Relaxed point defects in Hf9Mo4S (P63/mmc)

Each is one defect in a periodic cell, named by the atoms that it adds and removes. Nearby atoms may have rearranged, and its site needn't be the most stable one. Unless it was free, the lattice is the bulk crystal's, which may come from another functional.

One S vacancy (Hf54Mo24S5), relaxed in r2SCAN:
83
Lattice="8.6647 0 -8.5004 -4.3324 7.5039 -8.5004 4.3324 7.5039 8.5004" pbc="T T T"
Mo 4.336 7.526 -12.758
Mo 4.34 9.173 -10.652
Hf 5.923 11.589 -10.678
Hf 7.074 4.085 -10.573
Mo 2.916 6.686 -10.626
Mo 5.782 6.676 -10.599
Hf 0 6.859 -10.626
Hf 4.345 4.555 -8.915
Hf 1.788 8.983 -8.933
Hf 6.893 8.978 -8.936
Mo 8.661 0.022 -8.493
Mo 4.353 7.496 -8.493
Hf -1.775 6.033 -8.083
Hf 1.78 6.025 -8.083
Hf 4.343 10.458 -8.102
Hf 6.101 13.54 -8.102
Hf 8.659 3.055 -7.95
Hf 6.981 5.981 -7.95
Mo 7.223 0.838 -6.382
Hf 2.696 3.426 -6.374
Hf 5.874 3.391 -6.375
S 0 5.003 -6.367
Mo 4.337 5.837 -6.369
Hf 0.017 8.126 -6.374
Hf 8.665 8.225 -6.375
Mo -2.891 8.341 -6.369
Mo 2.914 8.323 -6.375
Mo 5.778 8.333 -6.382
Hf 1.636 10.93 -6.376
Hf 7.046 10.96 -6.376
S 4.332 12.506 -6.383
Mo 8.665 13.37 -6.375
Hf 8.67 3.055 -4.801
Hf 6.975 5.972 -4.801
Hf 10.349 5.981 -4.801
Hf 4.337 10.454 -4.667
Hf 2.552 13.528 -4.667
Hf 6.108 13.537 -4.667
Hf -0.01 2.954 -4.648
Hf -1.769 6.036 -4.648
Hf 1.779 6.018 -4.648
Mo 4.349 7.49 -4.258
Hf 2.544 1.479 -3.818
Hf 6.118 1.485 -3.835
Hf 4.336 4.549 -3.815
Hf -1.775 8.984 -3.815
Hf 1.779 8.968 -3.818
Hf 6.892 8.967 -3.835
Hf 10.436 8.978 -3.815
Hf -0.013 12.059 -3.835
Hf 8.674 12.065 -3.818
Hf 7.075 4.084 -2.178
Mo 5.774 6.663 -2.152
Mo 11.548 6.676 -2.152
Hf 8.664 6.839 -2.178
Mo -0.008 1.669 -2.099
S 4.332 2.471 -2.125
Hf 1.59 4.084 -2.073
Mo 2.891 6.663 -2.099
Hf 0.001 6.839 -2.073
Mo 4.332 9.139 -2.125
S 0.027 10.021 -2.125
S 8.638 10.021 -2.125
Hf 2.725 11.578 -2.125
Hf 5.94 11.578 -2.125
Mo 1.416 14.19 -2.125
Hf 2.547 1.485 -0.415
Hf 4.329 4.549 -0.436
Hf 1.772 8.967 -0.415
Hf 6.886 8.968 -0.432
Hf 10.44 8.984 -0.436
Hf -0.009 12.065 -0.432
Mo 4.316 7.49 0.008
Hf 6.885 6.018 0.398
Hf 4.327 10.454 0.417
Hf 1.69 5.972 0.551
Hf 2.791 3.391 2.125
Mo 4.328 5.837 2.119
Hf 8.647 8.126 2.124
Mo 2.886 8.333 2.132
Mo 5.751 8.323 2.125
Hf 1.619 10.96 2.126
Mo 4.312 7.496 4.242
